Relaxed structures: P4/nbm BaAl2Te4(100) on R-3c TeO3(11-20)

2 cells of BaAl2Te4(100) on 3 of TeO3(11-20), with [010] along [1-100]; the film is strained by −1.0% and −2.9% in the plane and +1.9% along its normal. The learned potential PET-MAD placed the film on the substrate, for up to three pairs of terminations. DFT then relaxed up to 6 Å on each side of the interface, with the rest of the substrate held and the rest of the film rigid, and the same atoms of each slab alone.

The interface (20 Al, 10 Ba, 144 O and 88 Te atoms), relaxed in r2SCAN+rVV10:
262
Lattice="-4.6021 7.096 0 -10.9413 -7.096 0 0 0 56" pbc="T T F"
O -12.796 -2.679 7.328
O -7.615 -2.679 7.328
O -7.036 4.417 7.328
O -9.124 -2.629 7.659
O -8.545 4.467 7.659
O -3.364 4.467 7.659
O -8.216 -5.197 8.281
O -7.636 1.899 8.281
O -2.455 1.899 8.281
Te -12.959 -0.032 8.984
Te -7.778 -0.031 8.984
Te -2.597 -0.031 8.984
Te -13.222 -3.487 9.066
Te -8.041 -3.487 9.066
Te -7.462 3.609 9.066
O -14.653 0.454 9.742
O -9.472 0.454 9.742
O -4.291 0.454 9.742
O -11.502 -4.014 9.762
O -6.321 -4.014 9.762
O -5.741 3.082 9.762
O -13.042 -1.798 9.919
O -7.861 -1.798 9.919
O -7.282 5.298 9.919
O -11.971 0.554 10.523
O -6.789 0.554 10.523
O -1.608 0.554 10.523
O -9.037 -4.123 10.582
O -8.458 2.973 10.582
O -3.277 2.973 10.582
O -10.476 -1.778 10.701
O -5.295 -1.778 10.701
O -4.716 5.318 10.701
Te -10.651 -3.544 11.445
Te -5.47 -3.544 11.445
Te -10.36 -0.007 11.432
Te -5.179 -0.007 11.432
Te -4.891 3.552 11.445
Te -4.6 7.089 11.432
O -10.809 -5.329 12.138
O -10.229 1.767 12.138
O -5.048 1.767 12.138
O -12.297 -3.046 12.289
O -7.116 -3.046 12.289
O -13.896 -0.495 12.286
O -8.715 -0.495 12.286
O -3.534 -0.495 12.286
O -6.537 4.05 12.289
O -9.698 -3.017 13.024
O -11.323 -0.532 13.005
O -6.142 -0.531 13.005
O -0.961 -0.531 13.005
O -9.119 4.079 13.024
O -3.938 4.079 13.024
O -8.208 -5.321 13.176
O -7.629 1.775 13.176
O -2.448 1.775 13.176
Te -8.061 -3.548 13.903
Te -12.953 0 13.903
Te -7.772 0 13.903
Te -2.591 0 13.903
Te -7.482 3.548 13.903
Te -2.301 3.548 13.903
O -13.098 -1.774 14.59
O -7.917 -1.774 14.59
O -2.735 -1.774 14.59
O -11.624 -4.047 14.781
O -6.443 -4.047 14.781
O -14.572 0.499 14.781
O -9.391 0.499 14.781
O -4.209 0.499 14.781
O -5.863 3.049 14.781
O -9.033 -4.047 15.467
O -11.981 0.499 15.467
O -6.8 0.499 15.467
O -1.619 0.499 15.467
O -8.454 3.049 15.467
O -3.273 3.049 15.467
O -10.507 -1.774 15.658
O -5.326 -1.774 15.658
O -4.747 5.322 15.658
Te -10.652 -3.548 16.345
Te -5.471 -3.548 16.345
Te -10.362 0 16.345
Te -5.181 0 16.345
Te 0 0 16.345
Te -4.892 3.548 16.345
O -10.797 -5.322 17.032
O -10.218 1.774 17.032
O -5.036 1.774 17.032
O -12.271 -3.049 17.223
O -7.09 -3.049 17.223
O -13.925 -0.499 17.223
O -8.743 -0.499 17.223
O -3.562 -0.499 17.223
O -6.51 4.047 17.223
O -9.68 -3.049 17.909
O -11.334 -0.499 17.909
O -6.153 -0.499 17.909
O -0.972 -0.499 17.909
O -9.101 4.047 17.909
O -3.92 4.047 17.909
O -8.206 -5.322 18.1
O -7.627 1.774 18.1
O -2.446 1.774 18.1
Te -8.061 -3.548 18.786
Te -12.953 0 18.786
Te -7.772 0 18.786
Te -2.591 0 18.786
Te -7.482 3.548 18.786
Te -2.301 3.548 18.786
O -13.098 -1.774 19.473
O -7.917 -1.774 19.473
O -2.735 -1.774 19.473
O -11.624 -4.047 19.664
O -6.443 -4.047 19.664
O -14.572 0.499 19.664
O -9.391 0.499 19.664
O -4.209 0.499 19.664
O -5.863 3.049 19.664
O -9.033 -4.047 20.351
O -11.981 0.499 20.351
O -6.8 0.499 20.351
O -1.619 0.499 20.351
O -8.454 3.049 20.351
O -3.273 3.049 20.351
O -10.507 -1.774 20.541
O -5.326 -1.774 20.541
O -4.747 5.322 20.541
Te -10.652 -3.548 21.228
Te -5.471 -3.548 21.228
Te -10.362 0 21.228
Te -5.181 0 21.228
Te 0 0 21.228
Te -4.892 3.548 21.228
O -10.809 -5.319 21.924
O -10.234 1.779 21.925
O -5.022 1.775 21.926
O -6.519 4.087 22.049
O -12.267 -3.029 22.139
O -8.742 -0.521 22.091
O -3.55 -0.512 22.099
O -7.069 -3.049 22.167
O -13.947 -0.478 22.168
O -9.69 -3.061 22.827
O -6.156 -0.508 22.783
O -0.944 -0.488 22.83
O -11.37 -0.448 22.824
O -9.095 4.009 22.816
O -3.929 4.057 22.802
O -7.601 1.77 22.915
O -2.416 1.777 22.995
O -8.288 -5.301 23.068
Te -7.426 3.528 23.617
Te -8.059 -3.539 23.727
Te -7.772 0.015 23.656
Te -2.579 -0.008 23.672
Te -2.316 3.548 23.687
Te -13.006 0.01 23.769
O -7.273 5.297 24.347
O -13.188 -1.791 24.424
O -8 -1.753 24.387
O -5.79 3.019 24.432
O -4.2 0.501 24.517
O -9.327 0.589 24.528
O -11.646 -4.015 24.648
O -6.515 -4.132 24.756
O -14.624 0.49 24.768
O -5.48 -1.825 24.925
O -6.783 0.481 25.249
O -10.643 -1.577 25.284
O -12.116 0.494 25.348
O -1.73 0.503 25.322
O -8.323 3.078 25.283
O -3.24 3.052 25.31
O -9.025 -3.922 25.385
O -4.721 5.354 25.867
Te -5.148 -0.259 26.001
Te -10.66 -3.319 26.115
Te -5.317 -3.317 26.05
Te -10.327 0.108 26.139
Te -4.933 3.374 26.159
Te -0.172 0.076 26.323
O -3.844 -1.333 26.84
O -10.855 -5.264 26.989
O -4.846 1.292 27.01
O -9.024 -1.086 27.182
O -6.232 -1.099 27.43
O -11.587 -0.507 27.938
O -1.341 -0.261 27.86
O -14.452 -0.446 28.028
Te -7.751 -0.26 28.396
Al -13.008 -1.283 28.58
Te -3.281 3.541 28.715
Te -7.055 3.835 28.718
Te -7.762 -4.201 28.81
Al -4.91 5.902 28.978
Ba -3.818 -0.09 29.169
Al -11.205 0.573 29.317
O -9.559 1.058 29.388
Ba -11.099 -4.634 29.753
Al -8.921 2.494 30.074
Te -6.206 -2.998 30.816
Te -6.493 2.281 30.987
Te -12.09 -1.06 31.075
Te -0.784 -0.463 31.331
Te -4.142 -1.061 32.739
Te -8.48 -0.364 32.734
Te -2.951 3.106 32.663
Te -9.518 -4.596 32.804
Al -11.772 -4.246 34.172
Al -9.039 -2.47 34.175
Ba -14.075 -0.696 34.174
Al -6.302 -0.698 34.172
Al -3.569 1.078 34.175
Ba -8.604 2.852 34.174
Te -6.9 -2.793 35.645
Te -11.178 -2.148 35.644
Te -1.43 0.755 35.645
Te -5.707 1.4 35.644
Te -8.879 -5.698 37.058
Te -3.408 -2.15 37.058
Te -9.199 0.754 37.057
Te -3.729 4.302 37.057
Ba -11.774 -4.242 38.529
Al -14.073 -0.698 38.53
Ba -6.303 -0.694 38.529
Al -11.34 1.08 38.524
Al -8.602 2.85 38.53
Al -5.869 4.628 38.524
Te -6.163 -3.932 39.996
Te -11.911 -1.003 39.998
Te -0.692 -0.384 39.996
Te -6.441 2.545 39.998
Te -9.612 -4.556 41.412
Te -4.141 -1.008 41.412
Te -8.463 -0.385 41.411
Te -2.992 3.163 41.411
Al -11.772 -4.246 42.879
Al -9.039 -2.47 42.881
Ba -14.075 -0.696 42.88
Al -6.302 -0.698 42.879
Al -3.569 1.078 42.881
Ba -8.604 2.852 42.88
Te -6.899 -2.809 44.337
Te -11.178 -2.133 44.336
Te -1.429 0.739 44.337
Te -5.708 1.415 44.336
Te -8.863 -5.714 45.806
Te -3.392 -2.166 45.806
Te -9.207 0.764 45.806
Te -3.736 4.312 45.806
Ba -11.767 -4.246 47.071
Ba -6.296 -0.698 47.071
Al -14.076 -0.7 47.329
Al -11.337 1.079 47.313
Al -8.605 2.848 47.329
Al -5.866 4.627 47.313
Te -6.18 -3.873 48.734
Te -11.895 -1.062 48.729
Te -0.71 -0.326 48.734
Te -6.424 2.486 48.729

The strained slab of P4/nbm BaAl2Te4(100) alone (20 Al, 10 Ba and 40 Te atoms), relaxed in r2SCAN+rVV10:
70
Lattice="-4.6021 7.096 0 -10.9413 -7.096 0 0 0 33.6" pbc="T T F"
Te -8.835 -5.654 6.589
Te -3.364 -2.106 6.587
Te -9.098 0.727 6.588
Te -3.627 4.275 6.589
Al -14.001 -0.69 7.999
Al -11.267 1.083 8.012
Al -8.53 2.858 7.998
Al -5.797 4.63 8.012
Ba -11.703 -4.241 8.217
Ba -6.232 -0.692 8.217
Te -11.857 -0.99 9.52
Te -6.386 2.558 9.52
Te -10.675 3.154 9.519
Te -5.204 6.702 9.519
Te -9.53 -4.557 10.993
Te -4.059 -1.009 10.993
Te -8.402 -0.376 10.994
Te -2.932 3.172 10.994
Al -11.701 -4.242 12.446
Al -8.968 -2.466 12.449
Ba -14.003 -0.692 12.448
Al -6.23 -0.694 12.446
Al -3.497 1.082 12.449
Ba -8.533 2.856 12.448
Te -6.829 -2.789 13.919
Te -11.106 -2.144 13.918
Te -1.358 0.759 13.919
Te -5.636 1.404 13.918
Te -8.807 -5.694 15.332
Te -3.337 -2.146 15.332
Te -9.128 0.758 15.332
Te -3.657 4.306 15.332
Ba -11.702 -4.238 16.803
Al -14.002 -0.695 16.804
Ba -6.231 -0.69 16.803
Al -11.268 1.084 16.798
Al -8.531 2.853 16.804
Al -5.798 4.632 16.798
Te -6.091 -3.928 18.27
Te -11.84 -0.999 18.272
Te -0.62 -0.38 18.27
Te -6.369 2.549 18.272
Te -9.54 -4.552 19.686
Te -4.07 -1.004 19.686
Te -8.391 -0.381 19.686
Te -2.921 3.167 19.686
Al -11.701 -4.242 21.153
Al -8.968 -2.466 21.156
Ba -14.003 -0.692 21.155
Al -6.23 -0.694 21.153
Al -3.497 1.082 21.156
Ba -8.533 2.856 21.155
Te -6.828 -2.805 22.611
Te -11.107 -2.129 22.61
Te -1.357 0.743 22.611
Te -5.636 1.419 22.61
Te -9.135 0.768 24.08
Te -13.393 1.386 24.08
Te -3.665 4.316 24.08
Te -7.923 4.934 24.08
Ba -11.695 -4.242 25.346
Ba -6.225 -0.694 25.346
Al -14.004 -0.696 25.603
Al -11.265 1.083 25.587
Al -8.534 2.852 25.603
Al -5.795 4.631 25.587
Te -6.109 -3.87 27.008
Te -11.823 -1.058 27.003
Te -0.638 -0.322 27.008
Te -6.352 2.49 27.003

The interface (20 Al, 10 Ba, 144 O and 88 Te atoms), relaxed in r2SCAN+rVV10:
262
Lattice="-4.6021 7.096 0 -10.9413 -7.096 0 0 0 56" pbc="T T F"
O -8.923 -2.839 7.382
O -12.073 -0.716 7.395
O -6.891 -0.716 7.395
O -1.71 -0.716 7.395
O -8.344 4.257 7.382
O -3.162 4.257 7.382
O -12.811 1.771 8.118
O -7.629 1.771 8.118
O -2.448 1.771 8.118
Te -8.133 -3.507 8.84
Te -12.882 -0.045 8.841
Te -7.701 -0.045 8.841
Te -2.52 -0.045 8.841
Te -7.554 3.589 8.84
Te -2.373 3.589 8.84
O -11.567 -3.993 9.544
O -6.386 -3.993 9.544
O -14.628 0.445 9.545
O -9.447 0.445 9.545
O -4.266 0.445 9.545
O -5.807 3.103 9.544
O -13.104 -1.776 9.728
O -7.923 -1.776 9.728
O -2.741 -1.776 9.728
O -9.071 -4.126 10.383
O -11.943 0.578 10.382
O -6.762 0.578 10.382
O -1.581 0.578 10.382
O -8.492 2.97 10.383
O -3.311 2.97 10.383
O -10.512 -1.775 10.502
O -5.331 -1.775 10.502
O -4.752 5.321 10.502
Te -10.68 -3.54 11.238
Te -5.499 -3.54 11.238
Te -15.517 -0.011 11.237
Te -10.336 -0.011 11.237
Te -5.155 -0.011 11.237
Te -4.92 3.556 11.238
O -10.798 -5.322 11.94
O -10.219 1.774 11.94
O -5.038 1.774 11.94
O -12.316 -3.042 12.091
O -7.135 -3.042 12.091
O -13.882 -0.503 12.092
O -8.701 -0.503 12.092
O -3.519 -0.503 12.092
O -6.556 4.053 12.091
O -9.702 -3.021 12.816
O -11.311 -0.524 12.819
O -6.13 -0.524 12.819
O -0.948 -0.524 12.819
O -9.123 4.075 12.816
O -3.942 4.075 12.816
O -12.807 1.774 12.983
O -7.626 1.774 12.983
O -2.445 1.774 12.983
Te -8.061 -3.548 13.708
Te -12.953 0 13.708
Te -7.772 0 13.708
Te -2.591 0 13.708
Te -7.482 3.548 13.708
Te -2.301 3.548 13.708
O -13.098 -1.774 14.395
O -7.917 -1.774 14.395
O -2.735 -1.774 14.395
O -11.624 -4.047 14.586
O -6.443 -4.047 14.586
O -14.572 0.499 14.586
O -9.391 0.499 14.586
O -4.209 0.499 14.586
O -5.863 3.049 14.586
O -9.033 -4.047 15.272
O -11.981 0.499 15.272
O -6.8 0.499 15.272
O -1.619 0.499 15.272
O -8.454 3.049 15.272
O -3.273 3.049 15.272
O -10.507 -1.774 15.463
O -5.326 -1.774 15.463
O -4.747 5.322 15.463
Te -10.652 -3.548 16.15
Te -5.471 -3.548 16.15
Te -10.362 0 16.15
Te -5.181 0 16.15
Te 0 0 16.15
Te -4.892 3.548 16.15
O -10.797 -5.322 16.836
O -10.218 1.774 16.836
O -5.036 1.774 16.836
O -12.271 -3.049 17.027
O -7.09 -3.049 17.027
O -13.925 -0.499 17.027
O -8.743 -0.499 17.027
O -3.562 -0.499 17.027
O -6.51 4.047 17.027
O -9.68 -3.049 17.714
O -11.334 -0.499 17.714
O -6.153 -0.499 17.714
O -0.972 -0.499 17.714
O -9.101 4.047 17.714
O -3.92 4.047 17.714
O -8.206 -5.322 17.905
O -7.627 1.774 17.905
O -2.446 1.774 17.905
Te -8.061 -3.548 18.591
Te -12.953 0 18.591
Te -7.772 0 18.591
Te -2.591 0 18.591
Te -7.482 3.548 18.591
Te -2.301 3.548 18.591
O -13.098 -1.774 19.278
O -7.917 -1.774 19.278
O -2.735 -1.774 19.278
O -11.624 -4.047 19.469
O -6.443 -4.047 19.469
O -14.572 0.499 19.469
O -9.391 0.499 19.469
O -4.209 0.499 19.469
O -5.863 3.049 19.469
O -9.033 -4.047 20.155
O -11.981 0.499 20.155
O -6.8 0.499 20.155
O -1.619 0.499 20.155
O -8.454 3.049 20.155
O -3.273 3.049 20.155
O -10.507 -1.774 20.346
O -5.326 -1.774 20.346
O -4.747 5.322 20.346
Te -10.652 -3.548 21.033
Te -5.471 -3.548 21.033
Te -10.362 0 21.033
Te -5.181 0 21.033
Te 0 0 21.033
Te -4.892 3.548 21.033
O -10.79 -5.323 21.726
O -10.217 1.776 21.726
O -5.032 1.772 21.73
O -12.265 -3.052 21.938
O -7.094 -3.031 21.919
O -13.933 -0.522 21.917
O -3.554 -0.521 21.887
O -6.504 4.051 21.92
O -8.755 -0.476 21.963
O -9.711 -3.021 22.598
O -11.308 -0.492 22.611
O -6.164 -0.485 22.611
O -0.959 -0.481 22.633
O -9.084 4.027 22.612
O -3.913 4.028 22.602
O -8.239 -5.319 22.706
O -7.623 1.77 22.849
O -2.383 1.766 22.795
Te -8.112 -3.562 23.461
Te -13.223 -3.546 23.527
Te -12.935 0.02 23.45
Te -7.78 -0.005 23.549
Te -2.623 0.007 23.459
Te -7.441 3.553 23.495
O -7.933 -1.789 24.188
O -13.086 -1.734 24.176
O -7.327 5.327 24.172
O -6.462 -4.152 24.288
O -4.242 0.499 24.322
O -14.523 0.618 24.403
O -5.857 3.033 24.448
O -11.583 -4.009 24.463
O -9.342 0.53 24.551
O -5.392 -1.801 24.96
O -12.035 0.567 25.028
O -3.237 3.031 25.043
O -4.7 5.373 25.041
O -8.959 -3.976 25.081
O -1.754 0.455 25.148
O -8.416 3.07 25.087
O -10.509 -1.673 25.249
O -6.822 0.449 25.172
Te -5.502 -3.519 25.739
Te -4.66 7.053 25.805
Te -5.116 -0.123 25.912
Te -4.903 3.535 26.044
Te -10.675 -3.433 26.06
Te -10.444 0.042 26.055
O -4.796 1.616 26.699
O -10.115 1.905 26.683
O -10.997 -5.55 26.774
O -12.42 -2.69 26.836
O -3.717 -0.901 26.821
O -6.777 3.761 26.887
O -6.328 -2.843 27.215
O -9.195 -0.53 27.402
O -4.934 6.221 27.549
Te -12.518 0.302 28.04
Te -13.131 -3.395 28.532
Ba -2.548 0.446 28.463
Te -6.248 -0.395 28.671
Te -6.811 4.134 28.79
Al -4.346 5.205 28.862
Al -8.861 -0.237 29.085
Ba -6.974 -3.702 29.488
Al -12.191 -1.401 29.974
Al -6.354 1.847 30.026
Te -9.841 -2.013 30.807
Te -8.841 1.792 30.841
Te -14.463 -0.714 31.038
Te -4.098 2.046 31.114
Te -6.392 -1.253 32.473
Te -6.758 5.238 32.481
Te -11.852 -4.72 32.56
Te -12.171 1.653 32.573
Al -9.731 -5.075 33.986
Al -6.995 -3.304 33.983
Al -4.26 -1.527 33.986
Ba -9.297 0.247 33.985
Al -1.524 0.244 33.983
Ba -3.826 3.795 33.985
Te -9.152 -2.991 35.455
Te -14.91 -0.064 35.456
Te -3.682 0.557 35.455
Te -9.44 3.484 35.456
Te -12.61 -3.614 36.868
Te -7.139 -0.066 36.868
Te -11.451 0.558 36.869
Te -5.981 4.106 36.869
Ba -6.998 -3.301 38.34
Al -12.034 -1.526 38.335
Al -9.295 0.244 38.341
Ba -1.527 0.247 38.34
Al -6.563 2.022 38.335
Al -3.825 3.792 38.341
Te -9.899 -1.854 39.809
Te -14.171 -1.201 39.807
Te -4.428 1.694 39.809
Te -8.701 2.347 39.807
Te -11.87 -4.751 41.222
Te -6.399 -1.203 41.222
Te -12.195 1.693 41.223
Te -6.724 5.241 41.223
Al -9.731 -5.075 42.692
Al -6.995 -3.304 42.69
Al -4.26 -1.527 42.692
Ba -9.297 0.247 42.691
Al -1.524 0.244 42.69
Ba -3.826 3.795 42.691
Te -9.166 -2.984 44.147
Te -14.897 -0.071 44.148
Te -3.695 0.564 44.147
Te -9.426 3.477 44.148
Te -12.616 -3.603 45.617
Te -7.145 -0.055 45.617
Te -11.443 0.537 45.617
Te -5.973 4.085 45.617
Ba -6.997 -3.308 46.882
Ba -1.526 0.239 46.882
Al -12.034 -1.529 47.124
Al -9.293 0.246 47.14
Al -6.564 2.019 47.124
Al -3.823 3.794 47.14
Te -9.852 -1.893 48.54
Te -14.218 -1.161 48.545
Te -4.381 1.655 48.54
Te -8.747 2.387 48.545
